Relaxed structures from a DFT study of Mg at the Σ7 (21-30)[0001] symmetric tilt grain boundary in hcp Ru

They can include metastable forms and reference structures, such as a clean host or a free molecule. Learned potentials proposed many of the starting structures, and made any amorphous part.

A bicrystal and its third vector (MgRu107), relaxed in r2SCAN:
108
Lattice="4.2623 7.1544 -0.0074 -4.2623 7.1544 -0.0074 0 -0.0253 24.5361" pbc="T T T"
Ru 1.066 2.716 0.561
Ru -1.065 4.311 0.601
Ru 1.065 9.87 0.561
Ru -1.065 11.468 0.586
Ru -3.198 7.283 0.971
Ru 1.067 7.283 0.979
Ru -1.066 8.84 1.766
Ru 3.197 8.84 1.773
Ru 1.066 4.816 2.068
Ru 1.066 11.97 2.068
Ru -1.066 6.302 2.341
Ru 3.197 6.302 2.337
Ru 1.066 2.236 3.13
Ru 1.065 9.391 3.13
Ru -1.066 3.786 3.308
Ru -1.066 10.939 3.293
Ru -3.197 6.847 3.839
Ru 1.066 6.847 3.831
Ru -1.066 8.361 4.277
Ru 3.197 8.36 4.284
Ru 1.066 4.293 4.774
Ru 1.065 11.447 4.774
Ru -1.066 5.838 5.042
Ru 3.197 5.837 5.036
Ru -3.197 8.879 5.725
Ru 1.066 8.879 5.732
Ru -1.066 3.26 5.985
Ru -1.066 10.413 5.978
Ru -3.197 6.344 6.528
Ru 1.066 6.344 6.521
Ru -1.066 7.872 6.914
Ru 3.197 7.87 6.917
Ru 1.067 3.785 7.444
Ru 1.065 10.94 7.444
Ru -1.066 5.321 7.683
Ru -1.066 12.473 7.672
Ru -3.195 8.396 8.39
Ru 1.064 8.396 8.397
Ru -1.065 2.771 8.684
Ru -1.066 9.931 8.673
Ru -3.2 5.83 9.12
Ru 1.069 5.83 9.113
Ru -1.065 7.344 9.526
Ru 3.197 7.35 9.534
Ru 1.082 3.271 10.149
Ru 1.049 10.426 10.149
Ru -1.066 4.81 10.284
Ru -1.066 11.993 10.308
Ru -3.157 7.837 11.121
Ru 1.026 7.837 11.129
Ru -1.065 2.247 11.342
Ru -1.066 9.342 11.44
Ru -3.171 5.495 11.664
Ru 1.04 5.495 11.657
Ru -1.066 4.406 12.84
Ru -1.066 11.568 12.84
Ru 1.037 2.783 12.86
Mg 3.197 7.128 12.93
Ru 1.095 9.937 12.86
Ru -1.065 6.976 13.288
Ru -3.17 5.443 14.066
Ru 1.039 5.443 14.059
Ru -1.065 9.465 14.331
Ru -1.066 2.314 14.405
Ru -3.162 7.934 14.65
Ru 1.031 7.934 14.657
Ru -1.065 4.862 15.427
Ru -1.066 12.039 15.41
Ru 1.074 3.332 15.596
Ru 1.058 10.486 15.596
Ru -1.066 7.418 16.13
Ru 3.197 7.402 16.193
Ru -3.189 5.902 16.589
Ru 1.058 5.902 16.582
Ru -1.066 2.815 17.069
Ru -1.066 9.988 17.051
Ru -3.191 8.436 17.323
Ru 1.06 8.436 17.33
Ru -1.066 5.39 18.046
Ru 3.197 5.387 18.038
Ru 1.063 3.85 18.285
Ru 1.068 11.004 18.285
Ru -1.066 7.924 18.806
Ru 3.197 7.924 18.801
Ru -3.194 6.399 19.23
Ru 1.063 6.399 19.223
Ru -1.066 10.474 19.735
Ru -1.066 3.322 19.754
Ru 1.064 1.79 19.968
Ru 1.067 8.945 19.968
Ru -1.066 5.868 20.703
Ru 3.197 5.867 20.696
Ru 1.066 4.338 20.971
Ru 1.065 11.493 20.971
Ru -1.065 8.429 21.394
Ru 3.197 8.424 21.403
Ru -3.197 6.911 21.863
Ru 1.066 6.911 21.856
Ru -1.065 11.01 22.445
Ru -1.065 3.856 22.459
Ru 1.066 2.282 22.567
Ru 1.065 9.437 22.567
Ru -1.066 6.396 23.493
Ru 3.197 6.399 23.479
Ru 1.065 4.936 23.728
Ru 1.066 12.091 23.728
Ru -1.066 8.763 23.922
Ru 3.197 8.765 23.929
